Relaxed surfaces of TiO2 (C2/m)

Miller indices refer to the conventional cell with roughly a = 15.1 Å, b = 3.7 Å, c = 12.4 Å, beta = 119.5°. A slab's termination, or an adsorbate's site, needn't be the most stable one. Unless it was free, the lattice is the bulk crystal's, which may come from another functional.

A (100) slab (32 O and 16 Ti atoms), relaxed in r2SCAN with the first 18 atoms held:
48
Lattice="3.722 0 0 0 12.3525 0 0 0 27.1387" pbc="T T F"
Ti 1.861 3.301 11.15
O 0 6.396 11.182
O 1.861 11.177 11.507
Ti 1.861 6.245 11.733
O 1.861 1.66 11.829
O 0 9.213 11.801
Ti 1.861 9.478 12.184
O 1.861 4.615 12.453
O 1.861 7.477 13.12
O 1.861 9.845 14.019
O 1.861 0.355 14.686
Ti 1.861 7.845 14.954
O 1.861 3.31 15.31
O 0 8.11 15.338
Ti 1.861 11.077 15.406
O 1.861 6.145 15.632
Ti 1.861 1.669 15.989
O 0 10.926 15.957
O 0 0.945 7.494
O 0 4.018 7.995
Ti 0 11.728 8.471
O 0 6.983 8.629
Ti 0 2.362 8.676
O 0 9.823 8.794
O 1.861 11.743 8.78
O 1.861 2.214 9.291
Ti 0 5.344 9.308
O 1.861 5.168 9.893
Ti 0 8.406 9.851
O 0 0.457 10.058
O 1.861 8.218 10.473
Ti 1.861 0.328 10.603
O 0 3.431 10.569
Ti 1.861 4.642 16.536
O 0 1.539 16.57
O 1.861 9.105 16.666
O 0 4.513 17.081
O 1.861 12.154 17.245
Ti 0 8.916 17.288
O 1.861 2.755 17.848
Ti 0 11.978 17.831
O 0 7.5 18.345
O 1.861 5.58 18.359
Ti 0 2.608 18.462
O 0 10.339 18.51
Ti 0 5.595 18.668
O 0 0.952 19.143
O 0 4.025 19.645

A (110) slab (48 O and 24 Ti atoms), relaxed in r2SCAN:
72
Lattice="7.8465 0 0 -2.0353 10.9002 0 0 0 24.5043" pbc="T T F"
O -0.653 10.617 7.259
O 5.951 7.815 7.478
O 0.654 7.52 7.6
O 5.339 5.102 7.723
O 2.135 10.193 7.812
O 4.699 2.241 7.911
O -0.108 4.589 7.884
Ti -0.737 6.383 7.931
Ti 0.526 9.356 7.871
Ti 6.342 3.498 8.219
O 7.137 1.684 8.262
Ti 5.406 0.502 8.456
Ti 0.657 0.472 8.778
O 4.8 10.131 8.756
Ti 5.234 8.329 9.046
O 2.071 1.641 9.118
O 3.832 7.213 9.102
O 3.078 4.286 9.218
Ti 4.398 5.476 9.301
Ti 3.554 2.526 9.459
O -0.354 9.526 9.482
O 6.477 6.649 9.653
O 5.681 3.777 9.887
O 4.759 0.891 10.05
O 0.427 0.377 10.818
O 5.48 8.531 11.066
O 4.616 5.622 11.28
O 3.72 2.687 11.448
Ti -0.41 9.697 11.434
Ti 6.549 6.798 11.633
O 0.049 7.931 11.832
O 1.088 10.58 11.785
Ti 5.671 3.934 11.864
O -0.803 5.053 12.045
Ti 4.492 0.877 12.07
O 6.245 2.183 12.123
Ti -0.176 1.005 12.434
O 3.882 10.6 12.382
O 3.084 7.73 12.459
Ti 4.455 8.849 12.64
O 1.192 2.203 12.719
O 2.231 4.851 12.673
Ti 3.578 5.985 12.871
Ti 2.691 3.086 13.07
O -1.44 10.096 13.056
O 5.511 7.161 13.225
O 4.647 4.252 13.438
O 3.889 1.505 13.687
O 7.403 0.992 14.454
O 4.446 9.006 14.618
O 3.65 6.134 14.852
O 2.634 3.256 15.022
Ti -1.274 10.257 15.046
Ti 5.729 7.307 15.204
O -0.798 8.497 15.287
O 2.245 0.242 15.386
O 6.295 5.57 15.402
Ti 4.893 4.454 15.458
Ti 3.659 1.41 15.727
O 5.327 2.652 15.749
Ti 6.756 1.38 16.049
O 5.025 0.199 16.243
Ti 3.785 9.285 16.286
Ti 1.754 3.427 16.634
Ti 3.017 6.4 16.573
O 2.389 8.193 16.62
O 5.428 10.542 16.594
O 0.145 2.59 16.693
O 4.788 7.681 16.781
O 1.626 5.263 16.904
O 4.175 4.968 17.027
O 2.933 2.166 17.245

A (001) slab (16 O and 8 Ti atoms), relaxed in r2SCAN with the first 12 atoms held:
24
Lattice="3.722 0 0 -1.861 7.6226 0 0 0 26.2552" pbc="T T F"
Ti 1.861 7.186 10.727
O 0 6.631 10.862
O 0 4.114 11.563
O 0 0.983 11.805
O 1.861 6.085 12.538
Ti 0 5.503 12.67
Ti 0 0.479 13.585
O 0 7.519 13.717
O 0 4.999 14.45
O 0 1.868 14.693
O 1.861 6.974 15.393
Ti 0 6.418 15.528
O 1.861 1.643 7.303
Ti 0 1.714 7.877
O 0 3.292 8.762
O 0 0.443 9.121
O 1.861 5.279 9.687
Ti 0 4.71 9.855
Ti 0 1.271 16.4
O 1.861 0.703 16.568
O 0 5.539 17.134
O 0 2.69 17.494
Ti 0 4.268 18.378
O 1.861 4.339 18.952

A (20-1) slab (32 O and 16 Ti atoms), relaxed in r2SCAN:
48
Lattice="3.722 0 0 1.861 10.9313 0 0 0 30.9703" pbc="T T F"
O 3.722 9.139 7.299
O 3.722 6.633 8.782
Ti 3.722 8.617 8.812
O 1.861 8.784 9.611
O 3.722 10.576 9.831
O 3.722 3.919 10.113
Ti 3.722 5.813 10.276
Ti 1.861 10.587 10.349
O 1.861 5.975 10.912
O 3.722 7.67 11.279
O 3.722 1.246 11.354
Ti 3.722 3.097 11.66
Ti 1.861 7.821 11.719
O 1.861 9.755 12.045
O 1.861 3.264 12.246
O 3.722 4.972 12.557
Ti 1.861 5.197 13.081
Ti 3.722 0.271 13.343
O 1.861 7.034 13.313
O 1.861 0.661 13.461
O 3.722 2.244 13.899
Ti 1.861 2.501 14.433
O 1.861 4.326 14.643
O 1.861 10.189 14.853
O 1.861 1.887 16.117
O 1.861 7.75 16.327
Ti 1.861 9.575 16.538
O 3.722 9.831 17.071
O 3.722 0.483 17.509
Ti 1.861 0.873 17.627
O 1.861 5.041 17.657
Ti 1.861 6.878 17.89
O 3.722 7.104 18.414
O 1.861 8.811 18.724
O 1.861 2.321 18.926
Ti 1.861 4.255 19.252
Ti 3.722 8.979 19.31
O 3.722 10.83 19.616
O 3.722 4.405 19.692
O 1.861 6.1 20.059
Ti 1.861 1.489 20.621
Ti 3.722 6.262 20.694
O 3.722 8.157 20.858
O 3.722 1.499 21.139
O 1.861 3.291 21.359
Ti 3.722 3.458 22.159
O 3.722 5.443 22.188
O 3.722 2.936 23.672

A (31-3) slab (64 O and 32 Ti atoms), relaxed in r2SCAN with the first 40 atoms held:
96
Lattice="9.4485 0 0 1.9752 12.1145 0 0 0 25.4658" pbc="T T F"
Ti 3.319 8.808 10.729
O 9.079 9.687 10.732
O 2.339 10.618 10.842
O 2.439 0.265 10.851
O 7.549 2.386 10.949
O 5.282 1 10.972
O 0.793 3.378 11.077
Ti 6.639 4.3 11.172
Ti 9.835 5.101 11.615
O 6.232 6.023 11.71
O 8.925 7.015 11.838
O 1.743 8.401 11.815
O 4.586 9.136 11.936
O 6.661 10.897 11.945
Ti 3.707 0.594 12.059
O 9.37 11.828 12.055
Ti 10.521 10.368 12.26
Ti 6.897 1.439 12.52
O 3.319 2.326 12.618
O 8.265 4.696 12.708
O 6.009 3.349 12.758
O 1.507 5.718 12.848
Ti 7.377 6.605 12.945
Ti 5.729 9.791 13.205
Ti 10.568 7.451 13.407
O 6.88 8.331 13.411
O 9.589 9.262 13.521
O 2.215 11.023 13.53
O 5.349 1.029 13.628
O 5.058 11.758 13.651
O 8.042 2.021 13.755
Ti 4.44 2.943 13.851
Ti 7.635 3.744 14.294
O 4.033 4.666 14.389
O 6.726 5.658 14.517
O 8.992 7.044 14.494
O 2.387 7.779 14.614
O 4.462 9.541 14.624
O 7.17 10.472 14.734
Ti 3.483 11.351 14.737
O 5.337 10.758 6.561
O 3.244 8.704 6.81
Ti 3.66 10.402 7.25
O 2.029 11.429 7.429
O 1.601 6.299 7.479
Ti 6.029 11.85 7.889
O 4.997 1.32 7.999
O 2.38 0.22 8.24
Ti 8.336 0.535 8.217
O 7.608 2.235 8.243
Ti 2.665 7.617 8.172
O 9.812 3.85 8.303
Ti 9.731 5.655 8.534
O 8.652 7.208 8.885
O 3.878 10 9.057
O 1.546 8.608 9.152
O 6.743 10.818 9.202
O 9.017 12.074 9.255
Ti 6.032 1.957 9.353
O 9.523 1.063 9.509
O 3.769 7.412 9.656
Ti 3.277 11.759 9.699
Ti 9.078 3.011 9.759
O 5.561 3.647 9.851
O 8.223 4.714 10.114
O 1.125 6.075 10.105
Ti 9.563 7.93 10.217
Ti 7.909 11.107 10.572
Ti 8.341 9.052 14.894
Ti 4.711 0.114 15.249
O 3.701 1.969 15.361
O 6.051 3.331 15.352
O 8.714 4.397 15.615
Ti 5.197 5.033 15.707
O 1.057 0.632 15.81
Ti 3.524 8.4 15.767
O 4.751 6.981 15.957
Ti 8.242 6.088 16.113
O 7.232 8.085 16.211
O 9.506 9.341 16.264
O 5.255 11.551 16.313
O 2.923 10.159 16.408
O 5.623 0.837 16.58
Ti 4.544 2.389 16.932
O 4.462 4.195 17.162
O 6.666 5.809 17.223
Ti 5.939 7.51 17.249
O 2.446 7.825 17.226
Ti 2.161 0.428 17.294
O 9.277 6.724 17.467
Ti 10.221 8.309 17.577
O 3.225 1.745 17.987
O 4.772 8.73 18.036
Ti 3.141 9.757 18.216
O 3.557 11.455 18.656
O 10.913 9.401 18.905

A (111) slab (64 O and 32 Ti atoms), relaxed in r2SCAN:
96
Lattice="7.8465 0 0 -2.9181 11.9226 0 0 0 27.6097" pbc="T T F"
O 2.254 2.599 7.021
O 5.16 4.613 7.245
O -1.987 9.688 7.204
O 7.539 0.371 7.459
Ti 3.802 3.401 7.672
Ti 1.084 1.474 7.929
O 4.617 7.271 8.16
Ti -1.661 8.212 8.191
O -0.849 6.545 8.386
Ti 4.923 10.768 8.434
O 4.657 2.175 8.562
O 3.447 9.705 8.7
O 1.843 0.05 8.782
Ti 5.546 5.531 8.769
O 3.542 4.392 9.207
O 0.635 2.234 9.486
Ti 3.616 8.107 9.624
O -2.007 9.122 9.71
O 2.223 7.003 9.765
O 6.231 4.176 9.956
Ti 4.555 2.777 10.37
O 4.798 11.433 10.441
Ti 1.76 0.616 10.63
O 4.651 6.525 10.567
O 1.129 4.564 10.723
Ti 2.695 5.418 10.663
O 3.251 1.591 10.77
Ti -0.221 3.33 10.861
O 6.031 1.899 11.064
O 3.777 8.807 11.418
Ti -2.108 9.885 11.535
O -0.707 10.993 11.506
O 3.884 4.028 11.647
Ti 6.642 0.338 11.873
O 0.647 1.538 11.916
O 2.32 11.166 11.955
Ti 4.751 7.202 12.382
O -1.682 8.3 12.352
O 2.832 6.097 12.471
O -0.435 3.656 12.71
Ti 2.72 9.606 12.869
O 4.709 10.736 12.937
O 1.345 8.484 12.988
O 5.363 5.73 13.323
Ti 3.634 4.369 13.499
O 6.638 1.052 13.723
Ti 0.747 2.234 13.707
O 2.266 3.175 13.688
O 0.284 5.985 13.922
Ti 1.803 6.927 13.902
O 3.758 8.109 13.887
Ti -1.084 4.792 14.111
O 5.033 3.431 14.287
O 1.205 0.677 14.622
O 2.769 10.348 14.673
Ti 4.759 11.478 14.741
O 2.985 5.505 14.899
O -0.282 3.064 15.139
Ti 5.646 1.959 15.227
O 4.232 0.861 15.257
O 1.903 7.623 15.694
Ti 3.754 8.823 15.737
O 5.159 9.918 15.655
O 6.512 5.133 15.963
O 0.338 10.09 16.103
Ti 1.739 11.199 16.075
O 6.619 0.354 16.192
O 4.366 7.262 16.546
Ti 2.771 5.831 16.749
O -0.701 7.57 16.84
Ti -0.145 3.743 16.947
O 1.421 4.597 16.887
O 5.746 2.635 17.043
Ti 0.79 8.545 16.979
Ti 5.841 6.383 17.24
O 2.681 9.65 17.169
O 4.165 4.985 17.653
O 0.327 2.158 17.845
O 4.557 0.039 17.9
Ti 6.78 1.054 17.986
O 1.915 6.927 18.124
O -0.992 4.769 18.403
Ti 4.851 3.63 18.841
O 0.707 9.111 18.828
O 4.032 11.378 18.909
O 5.74 6.986 19.047
O 3.399 2.616 19.224
Ti 2.555 10.315 19.176
Ti 4.211 0.949 19.419
O 5.779 1.89 19.45
Ti 1.466 7.687 19.681
Ti -1.252 5.76 19.938
O 2.857 8.79 20.15
O 5.236 4.548 20.365
O 1.619 11.396 20.406
O 0.296 6.562 20.588

A (010) slab (96 O and 48 Ti atoms), relaxed in r2SCAN:
144
Lattice="12.3525 0 0 4.9698 13.3384 0 0 0 24.0049" pbc="T T F"
O 6.93 2.063 6.879
O 10.392 11.276 6.879
O 3.987 1.314 6.994
O 13.335 12.024 6.994
O 9.963 2.054 7.086
O 7.359 11.285 7.086
O 1.137 0.489 7.173
O 9.07 4.745 7.233
O 8.252 8.594 7.233
O 16.185 12.85 7.173
Ti 5.28 2.656 7.372
O 12.834 2.897 7.383
Ti 8.462 3.021 7.371
O 3.344 3.659 7.402
O 6.057 4.404 7.355
O 11.266 8.934 7.355
O 13.978 9.68 7.402
Ti 8.86 10.317 7.371
O 4.488 10.441 7.383
Ti 12.042 10.683 7.372
Ti 11.63 1.374 7.53
Ti 2.368 1.947 7.478
Ti 14.955 11.392 7.478
Ti 5.692 11.965 7.53
Ti 9.395 5.275 8.971
Ti 7.927 8.063 8.971
O 11.09 4.529 9.088
Ti 6.15 4.886 9.082
O 7.48 6.218 9.062
O 9.843 7.12 9.062
Ti 11.172 8.453 9.082
O 6.232 8.809 9.088
O 5.207 2.892 9.205
O 8.202 3.434 9.157
Ti 12.582 3.589 9.177
Ti 3.232 4.231 9.18
O 13.909 4.846 9.246
O 3.413 8.493 9.246
Ti 14.091 9.108 9.18
Ti 4.74 9.75 9.177
O 9.121 9.905 9.157
O 12.116 10.447 9.205
O 11.695 1.631 9.279
O 2.294 2.225 9.273
O 4.501 5.544 9.304
O 12.821 7.795 9.304
O 15.028 11.113 9.273
O 5.627 11.707 9.279
O 9.189 4.887 10.942
O 8.133 8.452 10.942
O 6.411 4.243 11.01
O 10.911 9.096 11.01
O 7.013 1.713 11.128
Ti 5.38 2.404 11.117
Ti 8.348 3.013 11.079
O 12.788 3.013 11.081
O 3.444 3.619 11.073
O 13.878 9.719 11.073
O 4.534 10.325 11.081
Ti 8.974 10.325 11.079
Ti 11.942 10.934 11.117
O 10.309 11.626 11.128
O 1.171 0.455 11.228
O 4.072 1.087 11.19
Ti 2.446 1.807 11.205
O 9.842 2.054 11.169
O 7.481 11.284 11.169
Ti 14.876 11.531 11.205
O 13.251 12.252 11.19
O 16.151 12.883 11.228
Ti 11.543 1.374 11.287
Ti 5.779 11.964 11.287
Ti 9.471 5.295 12.718
Ti 7.852 8.044 12.718
O 11.172 4.615 12.836
Ti 6.215 4.862 12.8
O 4.59 5.582 12.815
O 7.49 6.214 12.777
O 9.833 7.125 12.777
O 12.733 7.756 12.815
Ti 11.107 8.476 12.8
O 6.15 8.723 12.836
O 5.217 3.05 12.932
O 8.225 3.656 12.924
Ti 12.666 3.656 12.926
Ti 3.281 4.265 12.888
O 14.001 4.956 12.877
O 3.322 8.382 12.877
Ti 14.041 9.073 12.888
Ti 4.657 9.683 12.926
O 9.097 9.682 12.924
O 12.105 10.289 12.932
O 2.25 2.426 12.995
O 15.072 10.912 12.995
O 11.825 1.782 13.063
O 5.498 11.556 13.063
O 4.16 1.125 14.701
O 6.367 4.444 14.732
O 9.319 5.038 14.726
O 8.003 8.301 14.726
O 10.955 8.894 14.732
O 13.162 12.213 14.701
O 7.105 1.823 14.759
Ti 5.43 2.438 14.825
Ti 8.431 3.08 14.828
O 12.812 3.236 14.848
O 3.455 3.778 14.8
O 13.868 9.561 14.8
O 4.51 10.103 14.848
Ti 8.891 10.258 14.828
Ti 11.893 10.9 14.825
O 10.218 11.515 14.759
O 1.181 0.451 14.943
Ti 2.511 1.783 14.923
O 9.923 2.14 14.917
O 7.399 11.198 14.917
Ti 14.811 11.555 14.923
O 16.141 12.887 14.943
Ti 11.618 1.394 15.034
Ti 5.704 11.945 15.034
Ti 6.293 4.723 16.527
Ti 9.384 5.295 16.475
Ti 7.939 8.043 16.475
Ti 11.029 8.616 16.527
O 5.317 3.011 16.603
Ti 12.551 3.648 16.634
O 8.179 3.772 16.621
Ti 3.381 4.014 16.633
Ti 13.941 9.325 16.633
O 9.143 9.567 16.621
Ti 4.771 9.691 16.634
O 12.005 10.328 16.603
O 2.604 2.265 16.65
O 14.718 11.073 16.65
O 11.943 1.925 16.772
O 7.524 6.18 16.832
O 9.799 7.158 16.832
O 5.379 11.414 16.772
O 11.05 4.616 16.919
O 6.272 8.723 16.919
O 4.674 5.355 17.011
O 12.648 7.984 17.011
O 1.731 4.607 17.126
O 15.592 8.732 17.126

A (10-1) slab (32 O and 16 Ti atoms), relaxed in r2SCAN:
48
Lattice="3.722 0 0 0 14.2342 0 0 0 26.6067" pbc="T T F"
O 0 3.68 7.202
O 1.861 12.479 8.131
O 1.861 8.485 8.466
O 0 6.28 8.6
O 0 10.711 8.647
Ti 0 12.578 8.621
Ti 0 4.138 8.746
Ti 1.861 6.633 9.04
Ti 1.861 10.148 8.955
O 1.861 4.653 9.32
O 0 2.406 9.798
O 0 13.105 10.241
O 1.861 10.225 10.705
O 1.861 6.795 10.806
O 0 4.62 11.316
Ti 0 2.586 11.494
Ti 1.861 5.101 11.537
O 1.861 2.998 11.956
O 1.861 12.77 12.197
Ti 0 13.203 12.196
O 0 0.825 12.352
Ti 1.861 10.677 12.5
O 0 11.179 12.716
O 1.861 5.201 13.347
O 1.861 9.034 13.259
O 0 3.055 13.891
Ti 1.861 3.557 14.106
O 0 13.409 14.254
Ti 0 1.031 14.411
O 1.861 1.464 14.409
O 1.861 11.236 14.651
Ti 1.861 9.133 15.07
Ti 0 11.649 15.113
O 0 9.614 15.291
O 1.861 7.44 15.801
O 1.861 4.009 15.902
O 0 1.129 16.366
O 0 11.828 16.809
O 1.861 9.581 17.286
Ti 1.861 7.601 17.567
Ti 1.861 4.086 17.652
Ti 0 10.096 17.861
Ti 0 1.657 17.986
O 0 3.523 17.96
O 0 7.954 18.007
O 1.861 5.749 18.14
O 1.861 1.755 18.476
O 0 10.554 19.405
